Relaxed structures from a DFT study of Hg on Zn's site at the inversion domain boundary of the type IDB* on (10-10) in ZnO (P63mc)

They can include metastable forms and reference structures, such as a clean host or a free molecule. Learned potentials proposed many of the starting structures, and made any amorphous part.

A guest at one site (HgO144Zn143), relaxed in r2SCAN:
288
Lattice="9.7068 0 0 0 10.4233 0 0 0 33.7427" pbc="T T T"
O 0 3.226 0.849
O 3.235 3.226 0.849
O 6.471 3.228 0.83
Zn 3.238 5.204 0.858
Zn 6.471 5.205 0.852
Zn 9.704 5.204 0.858
O 0 8.436 0.861
O 3.235 8.436 0.861
O 6.471 8.437 0.856
Zn 0.001 10.413 0.866
Zn 3.234 10.413 0.866
Zn 6.471 10.412 0.862
O 1.618 0.623 1.8
O 4.853 0.617 1.796
O 8.089 0.617 1.796
Zn 1.618 2.6 1.777
Zn 4.861 2.595 1.762
Zn 8.081 2.595 1.762
O 1.618 5.831 1.784
O 4.857 5.836 1.784
O 8.086 5.836 1.784
Zn 1.618 7.808 1.792
Zn 4.855 7.812 1.793
Zn 8.087 7.812 1.793
O 1.618 3.224 3.65
O 4.873 3.23 3.618
O 8.069 3.23 3.618
Zn 1.618 0.003 3.672
Zn 4.857 0 3.67
Zn 8.085 0 3.669
Zn 1.618 5.205 3.654
Zn 4.859 5.205 3.653
Zn 8.083 5.205 3.652
O 4.862 8.447 3.658
O 8.08 8.447 3.658
O 1.618 8.452 3.655
Zn 3.257 2.589 4.533
Zn 9.685 2.589 4.533
O 0 0.616 4.615
O 3.236 0.617 4.616
O 6.471 0.629 4.605
Zn 6.471 2.608 4.582
O 6.471 5.833 4.598
O 3.237 5.854 4.559
O 9.705 5.855 4.559
Zn 3.238 7.825 4.576
Zn 6.471 7.808 4.596
Zn 9.704 7.826 4.576
O 3.416 3.32 6.338
O 9.525 3.321 6.337
Zn 3.265 5.29 6.442
Zn 9.676 5.291 6.442
Zn 6.471 0.006 6.479
O 6.471 3.23 6.453
Zn 6.471 5.204 6.474
O 3.25 8.413 6.459
O 9.693 8.412 6.459
O 6.471 8.452 6.465
Zn 3.238 10.405 6.491
Zn 9.704 10.404 6.491
O 4.853 0.595 7.406
O 8.09 0.596 7.406
Zn 4.884 2.62 7.391
Zn 8.058 2.62 7.391
O 1.618 5.81 7.377
O 4.87 5.827 7.402
O 8.071 5.827 7.403
Zn 4.865 7.848 7.393
Zn 8.077 7.848 7.393
Zn 1.618 7.882 7.394
O 1.618 0.368 7.486
Hg 1.616 2.799 7.488
Zn 1.619 0.518 9.424
Zn 4.847 0.615 9.374
Zn 8.097 0.616 9.374
O 4.849 2.651 9.361
O 8.095 2.651 9.361
Zn 1.618 5.835 9.355
Zn 4.857 5.832 9.366
Zn 8.087 5.832 9.366
O 1.619 7.855 9.366
O 4.86 7.861 9.363
O 8.084 7.861 9.363
O 1.619 2.523 9.645
O 6.472 0.029 10.288
Zn 6.472 3.246 10.279
O 0.003 5.224 10.279
O 3.234 5.225 10.279
O 6.472 5.226 10.285
Zn 3.245 8.439 10.286
Zn 9.699 8.439 10.286
Zn 6.472 8.472 10.278
O 3.267 10.413 10.325
O 9.677 10.413 10.325
Zn 3.281 3.248 10.356
Zn 9.664 3.248 10.355
Zn 3.243 0.648 12.182
Zn 9.701 0.648 12.182
Zn 6.472 0.65 12.163
O 3.257 2.621 12.219
O 6.472 2.628 12.156
O 9.686 2.621 12.219
Zn 0.001 5.855 12.16
Zn 3.236 5.855 12.16
Zn 6.472 5.869 12.154
O 0 7.827 12.163
O 3.237 7.827 12.163
O 6.472 7.842 12.152
O 1.618 0.016 13.097
O 4.863 0.017 13.103
O 8.08 0.016 13.103
Zn 1.618 3.245 13.107
Zn 4.876 3.258 13.121
Zn 8.067 3.258 13.12
O 1.618 5.225 13.086
O 4.858 5.235 13.088
O 8.085 5.235 13.088
Zn 1.618 8.461 13.088
Zn 4.855 8.463 13.088
Zn 8.088 8.463 13.088
Zn 1.618 0.647 14.965
Zn 4.857 0.648 14.968
Zn 8.086 0.648 14.968
O 1.618 2.624 14.976
O 4.861 2.626 14.981
O 8.082 2.626 14.981
Zn 1.618 5.859 14.955
Zn 4.854 5.864 14.958
Zn 8.089 5.864 14.958
O 1.618 7.836 14.957
O 4.855 7.839 14.958
O 8.088 7.839 14.958
O 0 0.021 15.894
O 3.237 0.021 15.894
O 6.472 0.02 15.901
Zn -0.001 3.256 15.898
Zn 3.237 3.256 15.898
Zn 6.472 3.26 15.914
O 0 5.234 15.887
O 3.236 5.234 15.887
O 6.472 5.237 15.891
Zn 0.001 8.467 15.888
Zn 3.236 8.467 15.888
Zn 6.472 8.467 15.891
Zn 0 0.652 17.76
Zn 3.236 0.652 17.76
Zn 6.471 0.652 17.766
O 0 2.63 17.764
O 3.236 2.63 17.764
O 6.471 2.629 17.775
Zn 0 5.864 17.755
Zn 3.236 5.864 17.755
Zn 6.471 5.866 17.759
O 0 7.841 17.756
O 3.236 7.841 17.756
O 6.471 7.842 17.758
O 1.618 0.025 18.69
O 4.852 0.025 18.693
O 8.091 0.025 18.693
Zn 1.618 3.261 18.69
Zn 4.851 3.261 18.695
Zn 8.092 3.261 18.695
O 1.618 5.238 18.686
O 4.853 5.238 18.688
O 8.09 5.238 18.688
Zn 1.618 8.472 18.685
Zn 4.853 8.472 18.687
Zn 8.09 8.472 18.687
Zn 1.618 0.656 20.558
Zn 4.853 0.656 20.56
Zn 8.09 0.656 20.56
O 1.618 2.633 20.557
O 4.853 2.633 20.561
O 8.09 2.633 20.561
Zn 1.618 5.868 20.555
Zn 4.853 5.868 20.556
Zn 8.089 5.868 20.556
O 1.618 7.845 20.553
O 4.853 7.845 20.554
O 8.089 7.845 20.554
O 0.001 0.029 21.487
O 3.235 0.029 21.487
O 6.471 0.029 21.487
Zn 0.001 3.268 21.48
Zn 3.235 3.268 21.48
Zn 6.471 3.268 21.48
O 0.001 5.242 21.484
O 3.235 5.242 21.484
O 6.471 5.242 21.484
Zn 0.001 8.479 21.477
Zn 3.235 8.479 21.477
Zn 6.471 8.479 21.477
O 0 2.631 23.348
O 3.235 2.631 23.348
O 6.471 2.631 23.349
O 0 7.844 23.347
O 3.236 7.844 23.347
O 6.471 7.844 23.347
Zn 0 0.652 23.363
Zn 3.235 0.652 23.363
Zn 6.471 0.652 23.363
Zn 0 5.864 23.36
Zn 3.236 5.864 23.36
Zn 6.471 5.864 23.361
O 1.618 0.049 24.271
O 4.853 0.049 24.271
O 8.089 0.049 24.271
Zn 1.618 3.233 24.256
Zn 4.853 3.233 24.256
Zn 8.089 3.233 24.256
O 1.618 5.261 24.268
O 4.853 5.261 24.268
O 8.089 5.261 24.268
Zn 1.618 8.444 24.256
Zn 4.853 8.444 24.256
Zn 8.089 8.444 24.256
Zn 1.618 0.011 26.238
Zn 4.853 0.011 26.238
Zn 8.089 0.011 26.238
O 1.618 3.196 26.222
O 4.853 3.195 26.222
O 8.089 3.195 26.222
Zn 1.618 5.224 26.235
Zn 4.853 5.224 26.236
Zn 8.089 5.224 26.236
O 1.618 8.406 26.223
O 4.853 8.406 26.223
O 8.089 8.406 26.223
O 0 0.612 27.146
O 3.235 0.612 27.146
O 6.471 0.612 27.146
Zn 0 2.592 27.129
Zn 3.235 2.592 27.128
Zn 6.471 2.592 27.129
O 0 5.825 27.144
O 3.235 5.825 27.144
O 6.471 5.824 27.143
Zn 0 7.804 27.132
Zn 3.235 7.804 27.132
Zn 6.471 7.804 27.132
O 0.001 3.215 29.003
O 3.234 3.215 29.003
O 6.471 3.215 29.004
Zn 0.001 5.189 29.013
Zn 3.235 5.189 29.013
Zn 6.471 5.189 29.013
O 0 8.426 29.008
O 3.235 8.426 29.008
O 6.471 8.426 29.008
Zn 0 10.4 29.016
Zn 3.235 10.4 29.016
Zn 6.471 10.4 29.017
O 1.618 0.611 29.94
O 4.853 0.611 29.939
O 8.089 0.611 29.939
Zn 1.618 2.589 29.932
Zn 4.852 2.588 29.928
Zn 8.09 2.588 29.928
O 1.618 5.823 29.937
O 4.853 5.823 29.934
O 8.089 5.823 29.934
Zn 1.618 7.801 29.938
Zn 4.853 7.801 29.936
Zn 8.089 7.801 29.936
O 1.618 3.221 31.798
O 4.85 3.22 31.794
O 8.092 3.22 31.794
Zn 1.618 5.198 31.805
Zn 4.852 5.198 31.802
Zn 8.09 5.198 31.802
O 1.618 8.432 31.806
O 4.852 8.432 31.804
O 8.09 8.432 31.804
Zn 1.618 10.408 31.809
Zn 4.852 10.408 31.808
Zn 8.09 10.408 31.808
O 0 0.615 32.74
O 3.235 0.615 32.74
O 6.471 0.614 32.736
Zn 0.001 2.593 32.727
Zn 3.235 2.593 32.727
Zn 6.471 2.591 32.713
O -0.001 5.828 32.732
O 3.236 5.828 32.732
O 6.471 5.829 32.727
Zn 0 7.805 32.738
Zn 3.236 7.805 32.738
Zn 6.471 7.806 32.734

A guest at one site (HgO144Zn143), relaxed in r2SCAN:
288
Lattice="9.7068 0 0 0 10.4233 0 0 0 33.7427" pbc="T T T"
Zn 0 10.396 0.849
Zn 3.251 10.387 0.833
Zn 6.455 10.387 0.833
O 0 3.201 0.864
O 3.239 3.202 0.856
O 6.468 3.202 0.856
Zn 0 5.177 0.865
Zn 3.238 5.178 0.86
Zn 6.468 5.178 0.86
O 0 8.415 0.857
O 3.242 8.409 0.854
O 6.464 8.409 0.854
O 1.636 0.594 1.745
O 8.07 0.594 1.745
O 4.853 0.595 1.787
Zn 1.622 2.569 1.789
Zn 4.853 2.575 1.793
Zn 8.085 2.569 1.789
O 1.621 5.809 1.791
O 4.853 5.802 1.802
O 8.086 5.809 1.791
Zn 1.621 7.785 1.778
Zn 4.853 7.778 1.794
Zn 8.085 7.785 1.778
Zn 1.646 10.385 3.609
Zn 8.06 10.385 3.609
O 1.639 3.204 3.653
O 4.853 3.192 3.664
O 8.067 3.204 3.653
Zn 1.636 5.175 3.657
Zn 4.853 5.17 3.67
Zn 8.071 5.175 3.657
O 1.618 8.406 3.652
O 4.853 8.413 3.661
O 8.089 8.406 3.652
Zn 4.853 10.391 3.653
O 0 0.671 4.37
Zn 0 7.724 4.537
O 3.235 0.582 4.595
O 6.471 0.582 4.595
Zn 0 2.624 4.576
Zn 3.237 2.561 4.6
Zn 6.47 2.561 4.6
O 0 5.749 4.585
O 3.24 5.809 4.604
O 6.466 5.809 4.604
Zn 3.235 7.782 4.586
Zn 6.472 7.782 4.586
O 0 3.19 6.474
O 3.254 3.214 6.46
O 6.453 3.214 6.46
Zn 0 5.195 6.486
Zn 3.255 5.185 6.479
Zn 6.451 5.185 6.479
O 0 8.132 6.456
O 3.231 8.409 6.461
O 6.475 8.409 6.461
Hg -0.001 10.384 6.499
Zn 3.271 10.388 6.471
Zn 6.435 10.388 6.471
O 4.853 0.573 7.418
Zn 4.853 2.594 7.391
Zn 1.639 2.68 7.422
Zn 8.067 2.68 7.422
O 1.634 5.717 7.429
O 8.072 5.717 7.429
O 4.853 5.81 7.408
Zn 1.655 7.746 7.394
Zn 8.051 7.746 7.394
Zn 4.853 7.833 7.387
O 1.81 0.675 7.514
O 7.896 0.675 7.514
Zn 4.853 0.621 9.381
O 1.616 2.712 9.396
O 4.854 2.655 9.362
O 8.091 2.712 9.396
Zn 1.623 5.821 9.396
Zn 8.084 5.821 9.396
Zn 4.853 5.859 9.376
O 1.623 7.858 9.356
O 4.853 7.889 9.354
O 8.084 7.858 9.356
Zn 1.643 0.685 9.454
Zn 8.064 0.685 9.454
O 0 0.046 10.294
O 3.252 0.034 10.333
O 6.455 0.034 10.333
Zn 0 3.291 10.311
Zn 3.255 3.276 10.292
Zn 6.452 3.276 10.292
O 0 5.267 10.316
O 3.25 5.255 10.306
O 6.457 5.255 10.306
Zn 0 8.481 10.25
Zn 3.232 8.48 10.274
Zn 6.475 8.48 10.274
O 0 7.881 12.142
Zn 0 0.672 12.175
Zn 3.245 0.68 12.193
Zn 6.462 0.68 12.193
O 0 2.647 12.175
O 3.24 2.655 12.169
O 6.468 2.655 12.169
Zn 0 5.908 12.179
Zn 3.238 5.892 12.173
Zn 6.469 5.892 12.173
O 3.237 7.865 12.156
O 6.47 7.865 12.156
O 1.618 0.048 13.099
O 4.853 0.042 13.12
O 8.089 0.048 13.1
Zn 1.62 3.282 13.095
Zn 4.854 3.284 13.103
Zn 8.088 3.282 13.095
O 1.618 5.261 13.095
O 4.854 5.26 13.101
O 8.089 5.261 13.095
Zn 1.618 8.493 13.082
Zn 4.854 8.489 13.088
Zn 8.089 8.494 13.082
Zn 1.617 0.676 14.966
Zn 4.854 0.676 14.981
Zn 8.09 0.676 14.966
O 1.619 2.653 14.963
O 4.854 2.653 14.969
O 8.088 2.653 14.963
Zn 1.618 5.888 14.963
Zn 4.854 5.888 14.968
Zn 8.089 5.888 14.963
O 1.617 7.865 14.952
O 4.854 7.864 14.959
O 8.09 7.865 14.952
O 0 0.045 15.894
O 3.232 0.045 15.899
O 6.475 0.045 15.899
Zn 0 3.281 15.891
Zn 3.234 3.281 15.895
Zn 6.473 3.281 15.895
O 0 5.258 15.891
O 3.235 5.258 15.894
O 6.473 5.258 15.894
Zn 0 8.492 15.886
Zn 3.234 8.491 15.887
Zn 6.473 8.491 15.887
Zn 0 0.673 17.76
Zn 3.234 0.673 17.764
Zn 6.473 0.673 17.764
O 0 2.65 17.758
O 3.235 2.65 17.761
O 6.472 2.65 17.761
Zn 0 5.885 17.758
Zn 3.235 5.885 17.761
Zn 6.472 5.885 17.761
O 0 7.862 17.753
O 3.235 7.862 17.755
O 6.472 7.862 17.755
O 1.617 0.043 18.691
O 4.854 0.043 18.69
O 8.091 0.043 18.691
Zn 1.617 3.279 18.688
Zn 4.854 3.279 18.689
Zn 8.09 3.279 18.688
O 1.617 5.256 18.689
O 4.854 5.256 18.689
O 8.09 5.256 18.689
Zn 1.617 8.49 18.685
Zn 4.854 8.49 18.684
Zn 8.09 8.49 18.685
Zn 1.618 0.67 20.559
Zn 4.854 0.67 20.558
Zn 8.09 0.67 20.559
O 1.618 2.647 20.555
O 4.854 2.647 20.555
O 8.089 2.647 20.555
Zn 1.618 5.881 20.558
Zn 4.854 5.882 20.558
Zn 8.089 5.881 20.558
O 1.618 7.859 20.552
O 4.854 7.859 20.551
O 8.089 7.859 20.552
O 0 0.041 21.485
O 3.236 0.041 21.484
O 6.471 0.041 21.484
Zn 0 3.28 21.478
Zn 3.236 3.279 21.478
Zn 6.472 3.28 21.478
O 0 5.253 21.485
O 3.236 5.253 21.485
O 6.471 5.253 21.485
Zn 0 8.491 21.475
Zn 3.236 8.491 21.475
Zn 6.471 8.491 21.475
O 0 2.639 23.346
O 3.236 2.639 23.346
O 6.471 2.639 23.346
O 0 7.85 23.343
O 3.236 7.85 23.343
O 6.471 7.85 23.343
Zn 0 0.659 23.361
Zn 3.236 0.659 23.361
Zn 6.471 0.659 23.361
Zn 0 5.87 23.362
Zn 3.236 5.87 23.362
Zn 6.471 5.87 23.362
O 1.618 0.053 24.267
O 4.854 0.053 24.267
O 8.089 0.053 24.267
Zn 1.618 3.238 24.255
Zn 4.854 3.238 24.255
Zn 8.089 3.238 24.255
O 1.618 5.266 24.27
O 4.854 5.266 24.27
O 8.089 5.266 24.27
Zn 1.618 8.449 24.252
Zn 4.854 8.449 24.252
Zn 8.089 8.449 24.252
Zn 1.617 0.011 26.234
Zn 4.854 0.011 26.234
Zn 8.09 0.011 26.234
O 1.617 3.195 26.221
O 4.854 3.195 26.222
O 8.09 3.195 26.221
Zn 1.617 5.223 26.237
Zn 4.854 5.223 26.237
Zn 8.09 5.223 26.237
O 1.617 8.405 26.219
O 4.853 8.406 26.22
O 8.09 8.405 26.219
O 0 0.61 27.143
O 3.235 0.61 27.14
O 6.472 0.61 27.14
Zn 0 2.59 27.13
Zn 3.235 2.59 27.129
Zn 6.472 2.59 27.129
O 0 5.821 27.148
O 3.235 5.821 27.146
O 6.472 5.821 27.146
Zn 0 7.801 27.128
Zn 3.235 7.801 27.126
Zn 6.472 7.801 27.126
O 0 3.207 29.007
O 3.234 3.207 29.006
O 6.473 3.207 29.006
Zn 0 5.181 29.016
Zn 3.234 5.181 29.015
Zn 6.473 5.181 29.015
O 0 8.418 29.006
O 3.234 8.418 29.004
O 6.472 8.418 29.004
Zn 0 10.392 29.011
Zn 3.233 10.392 29.007
Zn 6.474 10.392 29.007
O 1.618 0.601 29.932
O 4.853 0.602 29.922
O 8.089 0.601 29.932
Zn 1.617 2.579 29.935
Zn 4.853 2.58 29.931
Zn 8.089 2.579 29.935
O 1.618 5.812 29.941
O 4.853 5.812 29.937
O 8.089 5.812 29.941
Zn 1.618 7.79 29.933
Zn 4.853 7.789 29.928
Zn 8.089 7.79 29.933
O 1.617 3.205 31.804
O 4.853 3.205 31.799
O 8.09 3.205 31.804
Zn 1.617 5.181 31.808
Zn 4.853 5.18 31.803
Zn 8.09 5.181 31.808
O 1.618 8.415 31.803
O 4.853 8.414 31.797
O 8.089 8.415 31.803
Zn 1.618 10.393 31.798
Zn 4.853 10.39 31.784
Zn 8.089 10.393 31.798
O 0 0.599 32.723
O 3.241 0.599 32.715
O 6.465 0.599 32.715
Zn 0 2.576 32.737
Zn 3.237 2.576 32.732
Zn 6.47 2.576 32.732
O 0 5.809 32.74
O 3.237 5.808 32.736
O 6.47 5.808 32.736
Zn 0 7.787 32.732
Zn 3.237 7.784 32.728
Zn 6.469 7.784 32.728

A guest at one site (HgO144Zn143), relaxed in r2SCAN:
288
Lattice="9.7068 0 0 0 10.4233 0 0 0 33.7427" pbc="T T T"
O 3.257 3.216 0.816
O 6.448 3.216 0.816
O -0.001 3.204 0.852
Zn -0.001 5.184 0.858
Zn 3.24 5.19 0.857
Zn 6.465 5.19 0.856
O -0.001 8.436 0.857
O 3.242 8.432 0.857
O 6.464 8.432 0.857
Zn -0.001 10.412 0.867
Zn 3.243 10.409 0.857
Zn 6.463 10.409 0.857
Zn 1.643 2.585 1.743
Zn 8.062 2.585 1.742
O 1.622 0.605 1.803
O 4.853 0.615 1.802
O 8.083 0.605 1.803
Zn 4.853 2.597 1.788
O 1.618 5.829 1.772
O 4.853 5.821 1.801
O 8.088 5.829 1.772
Zn 1.62 7.799 1.774
Zn 4.853 7.799 1.799
Zn 8.086 7.799 1.774
O 1.796 3.302 3.551
O 7.908 3.303 3.551
O 4.853 3.214 3.656
Zn 4.853 5.187 3.67
Zn 1.636 5.258 3.658
Zn 8.07 5.259 3.658
O 1.634 8.371 3.658
O 4.853 8.438 3.666
O 8.072 8.371 3.658
Zn 1.656 10.347 3.65
Zn 8.05 10.347 3.65
Zn 4.853 10.413 3.67
O 0 0.321 4.62
O 3.232 0.603 4.612
O 6.474 0.603 4.612
Zn 3.265 2.578 4.606
Zn 6.44 2.578 4.606
Hg 9.705 2.554 4.63
O -0.001 5.81 4.614
O 3.253 5.83 4.622
O 6.453 5.83 4.622
Zn 0 7.812 4.607
Zn 3.253 7.796 4.613
Zn 6.453 7.796 4.613
O 3.235 3.211 6.479
O 6.472 3.211 6.479
Zn 3.239 5.196 6.489
Zn 6.467 5.196 6.489
Zn 0 5.267 6.52
O 0 8.377 6.504
O 3.242 8.441 6.48
O 6.464 8.441 6.48
Zn 3.233 10.42 6.497
Zn 6.473 10.42 6.496
Zn 0 10.356 6.552
O 0 3.313 6.733
O 1.617 0.591 7.422
O 4.853 0.597 7.408
O 8.089 0.591 7.422
Zn 4.853 2.624 7.402
O 1.643 5.815 7.419
O 4.853 5.797 7.411
O 8.063 5.815 7.419
Zn 1.639 7.832 7.408
Zn 4.853 7.827 7.395
Zn 8.067 7.832 7.408
Zn 1.653 2.626 7.458
Zn 8.053 2.626 7.459
Zn 1.621 0.613 9.397
Zn 4.853 0.628 9.378
Zn 8.085 0.613 9.397
O 1.634 2.635 9.42
O 8.072 2.635 9.42
O 4.853 2.659 9.369
Zn 1.622 5.838 9.385
Zn 4.853 5.835 9.377
Zn 8.085 5.838 9.385
O 1.622 7.87 9.375
O 4.853 7.864 9.363
O 8.085 7.87 9.375
O 0 0.018 10.3
O 3.244 0.022 10.299
O 6.462 0.022 10.299
Zn 0 3.255 10.284
Zn 3.248 3.261 10.305
Zn 6.458 3.261 10.305
O 0 5.237 10.289
O 3.239 5.24 10.299
O 6.467 5.24 10.299
Zn 0 8.462 10.283
Zn 3.242 8.466 10.284
Zn 6.465 8.466 10.284
Zn 0 0.666 12.166
Zn 3.238 0.663 12.168
Zn 6.468 0.663 12.168
O 0 2.639 12.166
O 3.241 2.636 12.176
O 6.465 2.636 12.176
Zn 0 5.871 12.162
Zn 3.237 5.877 12.168
Zn 6.47 5.877 12.168
O 0 7.846 12.159
O 3.237 7.85 12.161
O 6.469 7.85 12.161
O 1.618 0.031 13.089
O 4.853 0.031 13.096
O 8.089 0.031 13.089
Zn 1.617 3.265 13.091
Zn 4.853 3.268 13.106
Zn 8.089 3.265 13.091
O 1.618 5.243 13.089
O 4.853 5.246 13.095
O 8.089 5.243 13.089
Zn 1.617 8.477 13.086
Zn 4.853 8.477 13.091
Zn 8.089 8.477 13.086
Zn 1.618 0.662 14.957
Zn 4.853 0.662 14.962
Zn 8.089 0.662 14.957
O 1.617 2.639 14.96
O 4.853 2.638 14.969
O 8.089 2.639 14.96
Zn 1.617 5.874 14.956
Zn 4.853 5.875 14.962
Zn 8.089 5.874 14.956
O 1.617 7.851 14.955
O 4.853 7.851 14.959
O 8.089 7.851 14.955
O 0 0.033 15.887
O 3.234 0.033 15.889
O 6.472 0.033 15.889
Zn 0 3.268 15.888
Zn 3.233 3.268 15.891
Zn 6.473 3.268 15.891
O 0 5.245 15.886
O 3.234 5.246 15.888
O 6.472 5.246 15.888
Zn 0 8.479 15.885
Zn 3.234 8.48 15.887
Zn 6.472 8.48 15.887
Zn 0 0.663 17.753
Zn 3.235 0.663 17.755
Zn 6.471 0.663 17.755
O 0 2.64 17.754
O 3.235 2.64 17.757
O 6.472 2.64 17.757
Zn 0 5.875 17.753
Zn 3.235 5.875 17.755
Zn 6.471 5.875 17.755
O 0 7.852 17.752
O 3.235 7.852 17.754
O 6.471 7.852 17.754
O 1.617 0.035 18.685
O 4.853 0.035 18.685
O 8.089 0.035 18.685
Zn 1.616 3.27 18.684
Zn 4.853 3.27 18.683
Zn 8.09 3.27 18.684
O 1.617 5.247 18.684
O 4.853 5.247 18.684
O 8.089 5.247 18.684
Zn 1.617 8.482 18.682
Zn 4.853 8.482 18.682
Zn 8.089 8.482 18.682
O 1.617 7.853 20.549
O 4.853 7.853 20.55
O 8.089 7.853 20.549
Zn 1.617 0.664 20.553
Zn 4.853 0.664 20.553
Zn 8.089 0.664 20.553
O 1.617 2.641 20.55
O 4.853 2.641 20.55
O 8.089 2.641 20.55
Zn 1.617 5.876 20.552
Zn 4.853 5.876 20.552
Zn 8.089 5.876 20.552
O 0 0.037 21.481
O 3.235 0.037 21.481
O 6.471 0.037 21.481
Zn 0 3.275 21.472
Zn 3.235 3.275 21.472
Zn 6.471 3.275 21.472
O 0 5.249 21.48
O 3.235 5.249 21.48
O 6.471 5.249 21.48
Zn 0 8.486 21.472
Zn 3.235 8.486 21.472
Zn 6.471 8.486 21.472
O -0.001 2.636 23.34
O 3.235 2.636 23.34
O 6.471 2.636 23.34
O -0.001 7.849 23.341
O 3.235 7.849 23.342
O 6.471 7.849 23.342
Zn 0 0.656 23.357
Zn 3.235 0.656 23.358
Zn 6.471 0.656 23.357
Zn 0 5.869 23.356
Zn 3.235 5.869 23.356
Zn 6.471 5.869 23.356
Zn 1.617 3.237 24.247
Zn 4.853 3.237 24.248
Zn 8.089 3.237 24.247
O 1.617 0.053 24.265
O 4.853 0.053 24.266
O 8.089 0.053 24.265
O 1.617 5.265 24.264
O 4.853 5.265 24.264
O 8.089 5.265 24.264
Zn 1.617 8.448 24.251
Zn 4.853 8.448 24.251
Zn 8.089 8.448 24.251
Zn 1.616 0.011 26.232
Zn 4.853 0.011 26.233
Zn 8.089 0.011 26.232
O 1.616 3.196 26.213
O 4.853 3.195 26.214
O 8.09 3.196 26.213
Zn 1.616 5.224 26.231
Zn 4.853 5.224 26.231
Zn 8.089 5.224 26.231
O 1.617 8.407 26.218
O 4.853 8.407 26.218
O 8.089 8.407 26.218
O -0.001 0.612 27.143
O 3.234 0.611 27.141
O 6.471 0.611 27.141
Zn -0.001 2.591 27.122
Zn 3.234 2.591 27.118
Zn 6.472 2.591 27.118
O -0.001 5.824 27.142
O 3.235 5.824 27.139
O 6.471 5.824 27.139
Zn -0.001 7.803 27.128
Zn 3.235 7.803 27.126
Zn 6.471 7.803 27.126
O -0.001 3.212 28.998
O 3.231 3.212 28.993
O 6.474 3.212 28.993
Zn -0.001 5.186 29.012
Zn 3.234 5.186 29.009
Zn 6.472 5.186 29.009
O -0.001 8.423 29.005
O 3.233 8.423 29.003
O 6.472 8.423 29.003
Zn -0.001 10.396 29.012
Zn 3.233 10.396 29.01
Zn 6.473 10.396 29.01
O 1.617 0.606 29.937
O 4.853 0.605 29.931
O 8.089 0.606 29.937
Zn 1.616 2.585 29.924
Zn 4.853 2.583 29.909
Zn 8.089 2.585 29.924
O 1.617 5.819 29.935
O 4.853 5.82 29.929
O 8.088 5.819 29.935
Zn 1.617 7.796 29.934
Zn 4.853 7.797 29.929
Zn 8.088 7.796 29.934
O 1.616 3.214 31.791
O 4.853 3.217 31.771
O 8.09 3.214 31.791
Zn 1.619 5.192 31.804
Zn 4.853 5.193 31.797
Zn 8.087 5.192 31.804
O 1.617 8.424 31.803
O 4.853 8.425 31.797
O 8.089 8.424 31.803
Zn 1.615 10.4 31.805
Zn 4.853 10.4 31.798
Zn 8.09 10.4 31.805
O -0.001 0.609 32.739
O 3.236 0.606 32.731
O 6.469 0.606 32.731
Zn -0.001 2.587 32.721
Zn 3.243 2.584 32.703
Zn 6.462 2.584 32.703
O -0.001 5.818 32.733
O 3.238 5.823 32.731
O 6.468 5.823 32.731
Zn -0.001 7.795 32.735
Zn 3.237 7.799 32.733
Zn 6.468 7.799 32.733
